Relaxed surfaces of ZrSi (Immm)

Miller indices refer to the conventional cell with roughly a = 3.8 Å, b = 116.0 Å, c = 3.8 Å. A slab's termination, or an adsorbate's site, needn't be the most stable one. Unless it was free, the lattice is the bulk crystal's, which may come from another functional.

A (161) slab (92 Si and 92 Zr atoms), relaxed in r2SCAN with the first 80 atoms held:
184
Lattice="5.3353 0 0 -0.0472 58.5453 0 0 0 27.8754" pbc="T T F"
Zr 5.304 5.94 11.649
Si 2.636 6.434 11.717
Zr 2.62 25.931 11.715
Si 5.288 26.592 11.806
Zr 5.272 45.98 11.788
Si 2.605 46.644 11.88
Si 3.962 18.101 11.98
Zr 1.295 18.762 12.072
Si 1.279 38.152 12.054
Zr 3.946 38.811 12.145
Zr 3.962 20.828 12.357
Si 1.295 21.487 12.448
Zr 1.279 40.877 12.43
Si 3.946 41.539 12.522
Si 5.304 12.995 12.622
Zr 2.636 13.659 12.714
Si 2.62 33.048 12.696
Zr 5.288 33.708 12.788
Si 5.272 53.205 12.785
Zr 2.605 53.7 12.853
Zr 5.304 15.725 12.999
Si 2.636 16.38 13.089
Zr 2.62 35.773 13.073
Si 5.288 36.435 13.164
Zr 5.272 56.213 13.2
Si 2.605 56.274 13.209
Si 1.31 7.894 13.265
Si 3.962 27.944 13.339
Zr 3.978 8.543 13.354
Zr 1.295 28.605 13.43
Si 1.279 48.006 13.414
Zr 3.946 48.656 13.504
Zr 2.652 0.365 13.572
Si 5.32 0.365 13.572
Zr 1.31 10.619 13.641
Si 3.978 11.269 13.731
Zr 3.962 30.67 13.715
Si 1.295 31.331 13.806
Zr 1.279 50.732 13.79
Si 2.652 3.001 13.936
Zr 5.32 3.061 13.944
Si 3.946 51.381 13.88
Si 5.304 22.84 13.981
Zr 2.636 23.502 14.072
Si 2.62 42.894 14.055
Zr 5.288 43.55 14.146
Zr 2.652 5.575 14.291
Si 5.32 6.07 14.36
Zr 5.304 25.567 14.357
Si 2.636 26.227 14.448
Zr 2.62 45.616 14.431
Si 5.288 46.28 14.522
Si 1.31 17.736 14.623
Zr 3.978 18.398 14.714
Si 3.962 37.787 14.697
Zr 1.295 38.446 14.788
Zr 1.31 20.464 14.999
Si 3.978 21.123 15.09
Zr 3.962 40.512 15.073
Si 1.295 41.174 15.164
Si 2.652 12.63 15.265
Si 5.304 32.683 15.339
Zr 5.32 13.294 15.356
Zr 2.636 33.343 15.43
Si 2.62 52.84 15.428
Zr 5.288 53.335 15.496
Zr 2.652 15.36 15.642
Si 5.32 16.016 15.732
Zr 5.304 35.408 15.715
Si 2.636 36.07 15.806
Zr 2.62 55.849 15.843
Si 3.994 7.529 15.907
Si 5.288 55.909 15.851
Zr 1.326 8.178 15.997
Si 1.31 27.579 15.981
Zr 3.978 28.24 16.072
Si 3.962 47.641 16.057
Zr 1.295 48.291 16.146
Zr 0 0 16.215
Si 2.668 0 16.215
Si 5.249 53.962 7.405
Si 2.556 57.029 7.643
Zr 2.556 54.439 7.667
Si 1.29 8.641 7.914
Zr 5.227 56.914 7.989
Si 5.286 1.107 8.086
Si 1.295 48.786 8.06
Zr 3.915 9.267 8.204
Zr 3.908 49.38 8.341
Zr 2.615 1.083 8.373
Si 2.61 3.783 8.372
Si 3.996 11.973 8.378
Si 3.915 52.09 8.352
Zr 1.277 11.296 8.503
Zr 1.247 51.514 8.571
Zr 5.276 3.76 8.726
Si 2.632 43.672 8.7
Si 5.256 6.835 8.868
Zr 2.586 6.335 9.038
Zr 5.248 44.275 8.981
Si 5.249 47 9.015
Zr 2.581 46.399 9.209
Si 3.964 38.565 9.343
Zr 1.245 39.175 9.612
Si 1.253 41.898 9.655
Si 2.616 13.439 9.769
Zr 3.918 41.295 9.85
Si 5.303 33.456 9.986
Zr 5.283 13.965 10.123
Si 2.589 53.555 10.158
Zr 5.246 54.056 10.176
Zr 2.584 34.069 10.255
Si 2.586 36.795 10.296
Si -0.004 16.748 10.392
Zr 2.62 16.079 10.469
Zr 5.25 36.19 10.491
Zr 2.573 56.564 10.515
Si 3.971 8.234 10.649
Si 1.316 28.328 10.643
Si 5.244 56.638 10.578
Zr 1.293 8.91 10.735
Si 3.957 48.347 10.791
Zr 5.293 0.729 10.903
Zr 3.941 28.949 10.898
Si 3.93 31.682 10.936
Zr 1.268 49.013 10.852
Si 2.625 0.721 10.95
Zr 3.968 10.985 11.01
Si 1.325 11.656 11.126
Zr 1.261 31.075 11.134
Zr 3.917 51.106 11.135
Zr 2.631 3.438 11.244
Si 5.301 3.354 11.295
Si 2.668 23.21 11.27
Si 1.255 51.737 11.254
Si 5.299 43.234 11.43
Zr 5.29 23.846 11.549
Zr 2.613 43.909 11.497
Zr 4.011 10.331 16.242
Zr 3.969 50.398 16.314
Zr 1.3 30.314 16.364
Si 3.95 30.99 16.431
Zr 2.665 2.732 16.498
Si 1.33 10.856 16.594
Si 2.649 22.491 16.606
Si 1.271 51.032 16.596
Zr 5.316 23.15 16.722
Zr 2.655 43.148 16.727
Si 0.001 2.625 16.875
Zr -0.001 5.226 16.85
Si -0.014 42.542 16.925
Zr 2.638 25.216 17.009
Zr -0.024 45.279 16.962
Si 2.645 5.698 17.064
Si 5.286 25.896 17.077
Si 3.953 17.351 17.235
Si 2.602 45.899 17.217
Zr 1.303 18.041 17.344
Zr 4 38.033 17.369
Zr 3.97 20.105 17.628
Si 1.328 37.427 17.565
Zr 1.331 40.154 17.606
Si 1.285 20.8 17.706
Zr 2.682 12.955 17.889
Si 3.948 40.768 17.874
Si 5.297 12.297 17.993
Zr -0.002 32.931 18.01
Zr 0.001 15.058 18.237
Si 2.661 32.326 18.206
Zr 2.669 35.048 18.249
Si 5.286 35.659 18.517
Si 2.666 15.592 18.577
Zr 1.333 27.834 18.653
Si 3.996 27.23 18.851
Zr 4.002 29.952 18.88
Si 1.283 30.559 19.162
Zr 2.665 22.737 19.285
Si -0.005 22.132 19.476
Zr 0 24.854 19.525
Si 2.617 25.46 19.805
Zr 3.994 17.72 19.865
Si 1.276 17.035 19.977
Zr 1.325 19.736 20.139
Si 3.941 20.365 20.434

A (141) slab (92 Si and 92 Zr atoms), relaxed in r2SCAN with the first 70 atoms held:
184
Lattice="5.3353 0 0 2.6362 58.2406 0 0 0 25.1401" pbc="T T F"
Si 5.288 26.364 10.507
Si 3.946 41.328 10.544
Zr 5.272 56.019 10.556
Si 2.605 56.079 10.561
Si 2.636 0.489 10.805
Zr 5.304 0.489 10.805
Si 5.304 3.139 11.049
Zr 2.636 3.2 11.055
Si 3.962 17.89 11.067
Zr 1.295 18.555 11.128
Si 2.62 32.854 11.104
Si 6.614 47.83 11.142
Zr 5.288 33.518 11.165
Zr 3.946 48.482 11.202
Zr 5.304 5.726 11.287
Si 2.636 6.224 11.333
Zr 3.962 20.632 11.319
Si 1.295 21.294 11.38
Zr 2.62 35.594 11.356
Si 5.288 36.259 11.417
Zr 6.614 50.569 11.394
Si 3.946 51.222 11.454
Si 5.304 12.819 11.939
Zr 2.636 13.486 12.001
Si 3.962 27.785 11.977
Zr 1.295 28.449 12.038
Si 2.62 42.752 12.014
Zr 5.288 43.411 12.075
Zr 5.304 15.562 12.192
Zr 3.962 30.525 12.229
Si 2.636 16.222 12.252
Si 6.63 31.189 12.29
Zr 2.62 45.488 12.266
Si 5.288 46.155 12.327
Si 1.31 7.752 12.813
Si 5.304 22.715 12.85
Zr 3.978 8.404 12.873
Zr 2.636 23.38 12.911
Si 3.962 37.68 12.887
Zr 6.63 38.342 12.948
Si 2.62 52.75 12.934
Zr 5.288 53.247 12.98
Zr 1.31 10.491 13.065
Si 3.978 11.144 13.125
Zr 5.304 25.456 13.102
Zr 3.962 40.419 13.139
Si 2.636 26.12 13.163
Si 6.63 41.084 13.2
Zr 2.62 55.774 13.212
Si 5.288 55.835 13.218
Zr 2.652 0.244 13.462
Si 5.32 0.244 13.462
Si 2.652 2.894 13.705
Zr 5.32 2.955 13.711
Si 1.31 17.645 13.723
Zr 3.978 18.311 13.784
Si 5.304 32.61 13.76
Zr 2.636 33.273 13.821
Si 3.962 47.585 13.798
Zr 2.652 5.482 13.943
Zr 6.63 48.238 13.858
Si 5.32 5.979 13.989
Zr 1.31 20.387 13.975
Si 3.978 21.05 14.036
Zr 5.304 35.349 14.012
Si 2.636 36.014 14.073
Zr 3.962 50.325 14.05
Si 6.63 50.977 14.11
Si 2.652 12.574 14.596
Si 1.31 27.54 14.633
Si 1.283 8.254 7.431
Si 5.323 23.238 7.468
Si 3.983 38.204 7.505
Si 2.603 53.27 7.527
Si 5.248 56.344 7.634
Zr 3.909 8.893 7.702
Si 3.979 11.607 7.745
Zr 2.603 23.88 7.739
Si 2.645 26.593 7.779
Zr 6.598 38.845 7.776
Si 6.639 41.558 7.816
Zr 5.246 53.758 7.772
Zr 1.261 10.937 7.902
Zr 5.26 25.911 7.907
Zr 3.92 40.878 7.944
Si 5.292 0.744 7.956
Zr 2.584 56.243 7.975
Si 2.612 3.426 8.132
Zr 2.622 0.734 8.227
Si 1.309 18.171 8.338
Si 5.303 33.138 8.376
Si 3.969 48.119 8.415
Zr 5.278 3.423 8.471
Si 5.253 6.496 8.467
Si 3.938 21.52 8.506
Si 2.597 36.486 8.543
Zr 3.925 18.794 8.582
Zr 2.584 33.761 8.619
Si 6.606 51.441 8.553
Zr 2.584 6.005 8.665
Zr 1.267 20.921 8.722
Zr 6.582 48.732 8.658
Zr 5.262 35.887 8.759
Zr 3.934 50.873 8.793
Si 2.604 13.132 9.073
Si 6.595 28.095 9.116
Si 5.256 43.063 9.153
Zr 5.267 13.653 9.379
Si 5.272 16.445 9.37
Zr 3.922 28.626 9.415
Si 3.927 31.412 9.408
Si 2.586 46.378 9.448
Zr 2.583 43.591 9.452
Zr 2.596 15.874 9.58
Zr 6.588 30.838 9.617
Zr 5.25 45.808 9.654
Si 3.967 7.977 10.192
Zr 1.289 8.652 10.241
Si 2.65 22.934 10.221
Zr 5.298 23.619 10.264
Si 6.644 37.899 10.258
Zr 3.956 38.582 10.301
Si 5.278 52.989 10.299
Zr 2.6 53.485 10.294
Zr 3.962 10.737 10.425
Si 1.319 11.414 10.505
Zr 2.614 25.699 10.459
Zr 6.607 40.664 10.496
Zr 5.326 13.238 14.643
Si 5.272 42.481 14.638
Zr 3.985 28.205 14.681
Zr 2.624 43.169 14.715
Zr 2.642 15.322 14.839
Si 5.29 16.004 14.882
Zr 6.636 30.285 14.876
Si 3.948 30.97 14.919
Zr 5.29 45.247 14.908
Si 2.604 45.938 14.955
Zr 1.335 8.082 15.488
Zr 5.346 23.066 15.523
Zr 4.002 38.028 15.559
Zr 2.674 52.96 15.608
Si 3.995 7.538 15.702
Zr 4.015 10.312 15.686
Si 2.671 22.492 15.732
Zr 2.676 25.278 15.725
Si 6.662 37.456 15.769
Zr 6.66 40.243 15.758
Si 5.337 52.472 15.816
Zr 5.312 55.549 15.798
Zr 5.333 -0.003 16.039
Si 1.338 10.834 15.985
Si 5.338 25.809 16.023
Si 3.987 40.77 16.059
Si 2.642 55.545 16.129
Zr 2.672 2.729 16.291
Si 5.299 58.228 16.31
Zr 1.336 18.014 16.382
Zr 5.331 32.982 16.418
Zr 5.353 5.216 16.506
Zr 4.015 20.143 16.521
Zr 3.991 47.951 16.451
Si 5.344 2.629 16.633
Si 4 17.417 16.597
Si 2.66 32.383 16.634
Zr 2.672 35.107 16.557
Zr 6.682 50.09 16.6
Si 2.657 5.713 16.725
Si 6.656 47.357 16.67
Si 1.296 20.765 16.764
Si 5.288 35.731 16.801
Si 3.975 50.709 16.848
Zr 2.681 13.02 17.193
Zr 1.338 27.992 17.233
Zr 5.323 42.959 17.247
Si 5.298 12.343 17.325
Zr 5.333 15.055 17.362
Si 3.953 27.311 17.361
Zr 3.995 30.024 17.401
Si 2.603 42.281 17.392
Zr 2.651 44.992 17.434
Si 2.615 15.695 17.634
Si 6.61 30.665 17.672
Si 5.269 45.636 17.702

A (141) slab (92 Si and 92 Zr atoms), relaxed in r2SCAN with the first 76 atoms held:
184
Lattice="5.3353 0 0 2.6362 58.2406 0 0 0 27.6379" pbc="T T F"
Si 2.652 12.574 11.818
Zr 5.32 13.242 11.88
Si 1.31 27.54 11.856
Zr 3.978 28.205 11.917
Si 5.304 42.508 11.893
Zr 2.636 43.167 11.954
Zr 2.652 15.318 12.071
Si 5.32 15.977 12.131
Zr 6.646 30.28 12.108
Zr 5.304 45.243 12.145
Si 3.978 30.945 12.169
Si 2.636 45.911 12.206
Si 3.994 7.508 12.692
Si 2.652 22.471 12.729
Zr 1.326 8.16 12.752
Zr 5.32 23.136 12.79
Si 6.646 37.435 12.766
Zr 3.978 38.098 12.827
Si 5.304 52.506 12.813
Zr 3.994 10.247 12.944
Zr 2.636 53.003 12.859
Si 1.326 10.9 13.004
Zr 2.652 25.212 12.981
Si 5.32 25.875 13.042
Zr 6.646 40.174 13.018
Si 3.978 40.84 13.079
Zr 5.304 55.53 13.091
Si 2.636 55.591 13.097
Zr 0 0 13.34
Si 2.668 0 13.34
Si 5.335 2.65 13.584
Zr 2.668 2.711 13.59
Si 3.994 17.401 13.602
Si 2.652 32.365 13.639
Zr 1.326 18.066 13.663
Zr 5.32 33.029 13.7
Si 6.646 47.341 13.677
Zr 3.978 47.994 13.737
Zr 5.335 5.238 13.822
Si 2.668 5.735 13.868
Zr 3.994 20.143 13.854
Si 1.326 20.805 13.915
Zr 2.652 35.105 13.891
Zr 6.646 50.081 13.929
Si 5.32 35.77 13.952
Si 3.978 50.733 13.989
Si 5.335 12.33 14.475
Zr 2.668 12.997 14.536
Si 3.994 27.296 14.512
Si 2.652 42.263 14.549
Zr 1.326 27.96 14.573
Zr 5.32 42.923 14.61
Zr 5.335 15.074 14.727
Si 2.668 15.733 14.788
Zr 3.994 30.036 14.764
Si 6.661 30.7 14.825
Zr 2.652 44.999 14.801
Si 5.32 45.666 14.862
Si 1.342 7.263 15.348
Zr 4.009 7.916 15.408
Si 5.335 22.226 15.385
Zr 2.668 22.891 15.446
Si 3.994 37.191 15.422
Zr 6.661 37.853 15.483
Si 2.652 52.261 15.469
Zr 5.32 52.759 15.515
Zr 1.342 10.003 15.6
Zr 5.335 24.967 15.637
Si 4.009 10.655 15.66
Si 2.668 25.631 15.698
Zr 3.994 39.93 15.674
Si 6.661 40.595 15.735
Zr 2.652 55.285 15.747
Si 5.32 55.346 15.753
Si 2.652 57.996 15.997
Zr 5.32 57.996 15.997
Si 5.279 53.026 7.407
Si 2.584 56.104 7.503
Zr 2.586 53.517 7.646
Si 2.633 0.515 7.834
Zr 5.256 56.006 7.857
Si 5.287 3.185 7.991
Zr 5.296 0.49 8.123
Si 6.66 47.88 8.292
Zr 2.625 3.212 8.366
Si 3.945 51.197 8.432
Si 2.65 6.23 8.46
Zr 3.938 48.489 8.548
Zr 5.293 5.703 8.604
Zr 6.612 50.63 8.678
Si 2.656 42.799 9.167
Si 5.278 46.142 9.328
Zr 5.272 43.418 9.406
Zr 2.609 45.549 9.549
Si 1.321 7.845 9.796
Si 5.355 22.759 9.994
Si 3.995 37.721 10.039
Zr 3.986 8.355 10.145
Si 6.612 41.072 10.199
Si 2.618 52.741 10.173
Zr 5.276 53.244 10.169
Si 4.026 11.143 10.292
Zr 2.638 23.406 10.257
Si 2.69 26.127 10.325
Zr 6.61 38.346 10.281
Zr 1.31 10.489 10.4
Zr 5.311 25.439 10.445
Zr 3.942 40.475 10.42
Zr 2.601 55.767 10.395
Si 5.273 55.842 10.453
Si 5.304 0.249 10.71
Zr 2.637 0.253 10.663
Si 2.638 2.895 10.949
Zr 5.302 2.987 10.893
Si 1.349 17.659 10.892
Si 5.342 32.622 10.929
Si 3.969 21.029 11.033
Si 3.985 47.566 11.044
Zr 2.644 5.502 11.136
Zr 3.973 18.295 11.119
Si 2.621 35.992 11.068
Zr 6.632 48.231 11.072
Si 5.322 5.985 11.23
Zr 2.63 33.259 11.156
Zr 1.299 20.429 11.254
Zr 5.287 35.393 11.294
Zr 3.949 50.334 11.26
Si 6.622 50.972 11.349
Zr 5.361 2.464 16.161
Si 1.342 17.172 16.241
Zr 4.009 17.838 16.326
Si 5.332 32.133 16.277
Zr 6.684 47.716 16.328
Zr 2.663 32.798 16.363
Si 2.689 2.398 16.534
Zr 2.719 5.037 16.456
Zr 1.334 19.915 16.515
Zr 4.015 49.87 16.474
Si 3.981 20.595 16.554
Zr 5.324 34.874 16.555
Si 2.638 35.555 16.591
Si 4.014 47.122 16.558
Si 5.383 5.485 16.748
Si 6.652 50.5 16.702
Si 2.647 12.061 17.102
Si 1.305 27.025 17.138
Zr 5.333 12.753 17.178
Zr 3.992 27.721 17.213
Zr 2.69 42.632 17.207
Zr 5.361 44.764 17.346
Zr 2.665 14.831 17.369
Si 5.314 15.529 17.414
Zr 6.656 29.792 17.405
Si 5.355 42.035 17.43
Si 3.97 30.493 17.451
Si 2.643 45.391 17.587
Zr 1.392 7.679 17.959
Si 4.019 7.027 18.087
Zr 5.365 22.583 18.057
Zr 4.02 37.562 18.081
Zr 4.034 9.811 18.2
Zr 6.695 39.688 18.222
Si 2.691 22.013 18.271
Zr 2.691 24.794 18.256
Si 6.682 36.967 18.305
Si 1.364 10.353 18.524
Si 3.977 40.313 18.462
Si 5.353 25.322 18.556
Zr 1.36 17.536 18.907
Zr 5.351 32.499 18.942
Zr 4.036 19.664 19.044
Si 4.025 16.938 19.124
Zr 2.686 34.624 19.085
Si 2.68 31.903 19.163
Si 1.317 20.284 19.3
Si 5.303 35.245 19.338
Zr 2.693 12.544 19.709
Zr 1.354 27.51 19.746
Si 5.311 11.861 19.852
Zr 5.356 14.572 19.892
Si 3.969 26.83 19.89
Zr 4.013 29.539 19.929
Si 2.636 15.214 20.159
Si 6.628 30.183 20.197

A (101) slab (92 Si and 92 Zr atoms), relaxed in r2SCAN with the first 92 atoms held:
184
Lattice="5.3353 0 0 -2.6676 57.9958 0 0 0 24.3366" pbc="T T F"
Si 0.016 0 10.168
Zr 2.683 0 10.168
Zr 0.016 2.722 10.168
Si 2.683 2.661 10.168
Zr 2.683 5.26 10.168
Si 0.016 5.759 10.168
Si 2.683 12.382 10.168
Zr 0.016 13.052 10.168
Zr 2.683 15.137 10.168
Si 0.016 15.799 10.168
Si 2.683 22.32 10.168
Zr 0.016 22.988 10.168
Zr 2.683 25.073 10.168
Si 0.016 25.739 10.168
Si 2.683 32.256 10.168
Zr 0.016 32.923 10.168
Zr 2.683 35.008 10.168
Si 0.016 35.676 10.168
Si 2.683 42.196 10.168
Zr 0.016 42.858 10.168
Zr 2.683 44.944 10.168
Si 0.016 45.614 10.168
Si 2.683 52.237 10.168
Zr 0.016 52.736 10.168
Si 0.016 55.335 10.168
Zr 2.683 55.273 10.168
Si 4.025 7.417 11.501
Zr 1.357 8.072 11.501
Zr 4.025 10.168 11.501
Si 1.357 10.823 11.501
Si 4.025 17.352 11.501
Zr 1.357 18.02 11.501
Zr 4.025 20.105 11.501
Si 1.357 20.771 11.501
Si 4.025 27.288 11.501
Zr 1.357 27.956 11.501
Zr -1.31 30.04 11.501
Si 1.357 30.707 11.501
Si -1.31 37.225 11.501
Zr 1.357 37.89 11.501
Zr -1.31 39.976 11.501
Si 1.357 40.644 11.501
Si -1.31 47.173 11.501
Zr 1.357 47.828 11.501
Zr -1.31 49.924 11.501
Si 1.357 50.579 11.501
Zr 0.031 0 12.835
Si 2.699 0 12.835
Si 0.031 2.661 12.835
Zr 2.699 2.722 12.835
Zr 0.031 5.26 12.835
Si 2.699 5.759 12.835
Si 0.031 12.382 12.835
Zr 2.699 13.052 12.835
Zr 0.031 15.137 12.835
Si 2.699 15.799 12.835
Si 0.031 22.32 12.835
Zr 2.699 22.988 12.835
Zr 0.031 25.073 12.835
Si 2.699 25.739 12.835
Si 0.031 32.256 12.835
Zr 2.699 32.923 12.835
Zr 0.031 35.008 12.835
Si 2.699 35.676 12.835
Si 0.031 42.196 12.835
Zr 2.699 42.858 12.835
Zr 0.031 44.944 12.835
Si 2.699 45.614 12.835
Si 0.031 52.237 12.835
Zr 2.699 52.736 12.835
Zr 0.031 55.273 12.835
Si 2.699 55.335 12.835
Si 1.373 7.417 14.169
Zr 4.041 8.072 14.169
Zr 1.373 10.168 14.169
Si 4.041 10.823 14.169
Si 1.373 17.352 14.169
Zr 4.041 18.02 14.169
Zr 1.373 20.105 14.169
Si 4.041 20.771 14.169
Si 1.373 27.288 14.169
Zr 4.041 27.956 14.169
Zr 1.373 30.04 14.169
Si -1.295 30.707 14.169
Si 1.373 37.225 14.169
Zr -1.295 37.89 14.169
Zr 1.373 39.976 14.169
Si -1.295 40.644 14.169
Si 1.373 47.173 14.169
Zr -1.295 47.828 14.169
Zr 1.373 49.924 14.169
Si -1.295 50.579 14.169
Si -0.01 2.669 7.225
Si 2.658 55.326 7.225
Si 2.674 0 7.308
Si 2.679 5.745 7.42
Si 0.033 12.401 7.418
Si 2.705 15.773 7.42
Si 0.037 22.342 7.42
Si 2.704 25.717 7.42
Si 0.037 32.279 7.42
Si 2.704 35.654 7.42
Si 0.037 42.222 7.42
Si 2.701 45.595 7.418
Si 0.011 52.25 7.42
Zr 0.002 0 7.581
Zr 2.664 2.736 7.579
Zr -0.019 5.232 7.59
Zr 2.65 13.062 7.619
Zr -0.014 15.11 7.618
Zr 2.652 23.007 7.617
Zr -0.016 25.051 7.617
Zr 2.652 32.945 7.617
Zr -0.016 34.988 7.617
Zr 2.654 42.886 7.618
Zr -0.017 44.934 7.619
Zr 2.649 52.763 7.59
Zr -0.004 55.26 7.579
Si 1.34 7.469 8.607
Si 3.997 10.778 8.622
Si 1.323 17.395 8.617
Si 3.99 20.725 8.618
Si 1.322 27.333 8.618
Si -1.346 30.662 8.618
Si 1.322 37.271 8.618
Si -1.345 40.601 8.617
Si 1.329 47.218 8.622
Si -1.327 50.527 8.607
Zr 4.001 7.991 8.867
Zr 1.319 10.23 8.875
Zr 3.985 17.949 8.87
Zr 1.317 20.169 8.872
Zr 3.984 27.89 8.872
Zr 1.317 30.106 8.872
Zr -1.351 37.826 8.872
Zr 1.317 40.046 8.87
Zr -1.348 47.766 8.875
Zr 1.333 50.005 8.867
Zr 2.717 0 15.428
Zr 0.06 2.708 15.431
Zr 2.728 55.287 15.431
Zr 2.752 5.295 15.477
Zr 0.073 12.974 15.468
Zr 2.739 15.198 15.464
Zr 0.072 22.921 15.465
Zr 2.739 25.138 15.465
Zr 0.072 32.858 15.465
Zr 2.739 35.075 15.465
Zr 0.071 42.797 15.464
Zr 2.741 45.022 15.468
Zr 0.085 52.701 15.477
Si 0.048 0 15.695
Si 0.084 5.768 15.721
Si 2.736 12.424 15.725
Si 0.066 15.753 15.719
Si 2.734 22.365 15.719
Si 0.066 25.694 15.718
Si 2.734 32.302 15.718
Si 0.066 35.631 15.719
Si 2.733 42.242 15.719
Si 0.068 45.572 15.725
Si 2.752 52.228 15.721
Si 2.725 2.676 15.764
Si 0.057 55.32 15.764
Zr 1.425 8.08 16.725
Zr 4.077 10.134 16.712
Zr 1.404 18.037 16.72
Zr 4.071 20.081 16.719
Zr 1.404 27.976 16.72
Zr -1.263 30.019 16.72
Zr 1.404 37.915 16.719
Zr -1.263 39.959 16.72
Zr 1.409 47.862 16.712
Zr -1.242 49.915 16.725
Si 4.051 7.417 16.927
Si 1.359 10.79 16.918
Si 4.02 17.371 16.916
Si 1.352 20.747 16.917
Si 4.02 27.31 16.917
Si 1.352 30.685 16.917
Si -1.316 37.249 16.917
Si 1.352 40.625 16.916
Si -1.309 47.206 16.918
Si 1.383 50.579 16.927

A (101) slab (92 Si and 92 Zr atoms), relaxed in r2SCAN with the first 92 atoms held:
184
Lattice="5.3353 0 0 -2.6676 57.9958 0 0 0 29.6718" pbc="T T F"
Zr 0.031 0 12.835
Si 2.699 0 12.835
Si 0.031 2.661 12.835
Zr 2.699 2.722 12.835
Zr 0.031 5.26 12.835
Si 2.699 5.759 12.835
Si 0.031 12.382 12.835
Zr 2.699 13.052 12.835
Zr 0.031 15.137 12.835
Si 2.699 15.799 12.835
Si 0.031 22.32 12.835
Zr 2.699 22.988 12.835
Zr 0.031 25.073 12.835
Si 2.699 25.739 12.835
Si 0.031 32.256 12.835
Zr 2.699 32.923 12.835
Zr 0.031 35.008 12.835
Si 2.699 35.676 12.835
Si 0.031 42.196 12.835
Zr 2.699 42.858 12.835
Zr 0.031 44.944 12.835
Si 2.699 45.614 12.835
Si 0.031 52.237 12.835
Zr 2.699 52.736 12.835
Zr 0.031 55.273 12.835
Si 2.699 55.335 12.835
Si 1.373 7.417 14.169
Zr 4.041 8.072 14.169
Zr 1.373 10.168 14.169
Si 4.041 10.823 14.169
Si 1.373 17.352 14.169
Zr 4.041 18.02 14.169
Zr 1.373 20.105 14.169
Si 4.041 20.771 14.169
Si 1.373 27.288 14.169
Zr 4.041 27.956 14.169
Zr 1.373 30.04 14.169
Si -1.295 30.707 14.169
Si 1.373 37.225 14.169
Zr -1.295 37.89 14.169
Zr 1.373 39.976 14.169
Si -1.295 40.644 14.169
Si 1.373 47.173 14.169
Zr -1.295 47.828 14.169
Zr 1.373 49.924 14.169
Si -1.295 50.579 14.169
Si 0.047 0 15.503
Zr 2.715 0 15.503
Zr 0.047 2.722 15.503
Si 2.715 2.661 15.503
Zr 2.715 5.26 15.503
Si 0.047 5.759 15.503
Si 2.715 12.382 15.503
Zr 0.047 13.052 15.503
Zr 2.715 15.137 15.503
Si 0.047 15.799 15.503
Si 2.715 22.32 15.503
Zr 0.047 22.988 15.503
Zr 2.715 25.073 15.503
Si 0.047 25.739 15.503
Si 2.715 32.256 15.503
Zr 0.047 32.923 15.503
Zr 2.715 35.008 15.503
Si 0.047 35.676 15.503
Si 2.715 42.196 15.503
Zr 0.047 42.858 15.503
Zr 2.715 44.944 15.503
Si 0.047 45.614 15.503
Si 2.715 52.237 15.503
Zr 0.047 52.736 15.503
Si 0.047 55.335 15.503
Zr 2.715 55.273 15.503
Si 4.057 7.417 16.837
Zr 1.389 8.072 16.837
Zr 4.057 10.168 16.837
Si 1.389 10.823 16.837
Si 4.057 17.352 16.837
Zr 1.389 18.02 16.837
Zr 4.057 20.105 16.837
Si 1.389 20.771 16.837
Si 4.057 27.288 16.837
Zr 1.389 27.956 16.837
Zr -1.279 30.04 16.837
Si 1.389 30.707 16.837
Si -1.279 37.225 16.837
Zr 1.389 37.89 16.837
Zr -1.279 39.976 16.837
Si 1.389 40.644 16.837
Si -1.279 47.173 16.837
Zr 1.389 47.828 16.837
Zr -1.279 49.924 16.837
Si 1.389 50.579 16.837
Si -0.018 2.671 7.217
Si 2.649 55.325 7.217
Si 2.665 0 7.303
Si 2.675 5.745 7.404
Si 0.007 52.251 7.404
Zr 5.328 0 7.593
Zr 2.654 2.734 7.578
Zr -0.018 5.233 7.597
Zr 2.65 52.763 7.597
Zr -0.014 55.262 7.578
Si 1.341 7.469 8.596
Si -1.327 50.526 8.596
Si 4.057 10.784 8.758
Si 1.389 47.212 8.758
Zr 4.009 8.01 8.891
Zr 1.341 49.986 8.891
Zr 1.333 10.154 8.956
Zr -1.334 47.842 8.956
Si 2.675 12.423 9.948
Si 0.007 45.573 9.948
Zr 2.669 0 10.144
Zr -0.001 2.739 10.127
Zr 2.671 5.27 10.136
Si 0.054 15.768 10.094
Si 2.721 42.228 10.094
Zr 0.003 52.725 10.136
Zr 2.666 55.256 10.127
Si 0.001 0 10.192
Si 2.669 2.658 10.179
Si 0.014 5.77 10.185
Zr 0.006 12.992 10.223
Zr 2.674 45.003 10.223
Si 2.682 52.226 10.185
Si 0.002 55.338 10.179
Zr 2.67 15.13 10.274
Zr 0.002 42.866 10.274
Si 4.012 17.396 11.281
Si 1.344 40.6 11.281
Si 1.396 20.761 11.445
Si -1.271 37.235 11.445
Si 4.017 7.422 11.518
Zr 1.343 8.068 11.487
Zr 4.03 10.177 11.492
Si 1.383 10.846 11.523
Si -1.285 47.149 11.523
Zr 1.362 47.819 11.492
Zr -1.324 49.928 11.487
Si 1.35 50.574 11.518
Zr 1.344 17.97 11.557
Zr 4.019 20.109 11.615
Zr 1.352 37.887 11.615
Zr -1.324 40.025 11.557
Zr 2.739 13.04 18.055
Zr 0.078 15.181 18.114
Zr 2.746 42.815 18.114
Zr 0.071 44.956 18.055
Si 0.028 12.389 18.225
Si 0.03 22.289 18.154
Zr 2.717 22.973 18.178
Zr 0.06 25.058 18.176
Si 2.728 25.729 18.153
Si 0.06 32.267 18.153
Zr 2.728 32.937 18.176
Zr 0.049 35.023 18.178
Si 2.698 35.707 18.154
Si 2.696 45.607 18.225
Si 2.745 15.755 18.392
Si 0.077 42.241 18.392
Zr 4.088 18.021 19.397
Zr 1.413 20.154 19.45
Zr -1.255 37.841 19.45
Zr 1.42 39.974 19.397
Si 1.363 27.256 19.471
Zr 4.047 27.955 19.488
Zr 1.379 30.041 19.488
Si -1.305 30.74 19.471
Si 1.369 17.379 19.578
Si -1.298 40.617 19.578
Si 4.075 20.726 19.73
Si 1.408 37.27 19.73
Zr 0.079 22.991 20.719
Zr 2.747 35.005 20.719
Zr 2.743 25.121 20.773
Zr 0.076 32.875 20.773
Si 2.696 22.351 20.915
Si 0.028 35.645 20.915
Si 0.073 25.695 21.043
Si 2.741 32.301 21.043
Zr 1.402 27.981 22.026
Zr -1.266 30.015 22.026
Si 4.017 27.315 22.234
Si 1.349 30.681 22.234
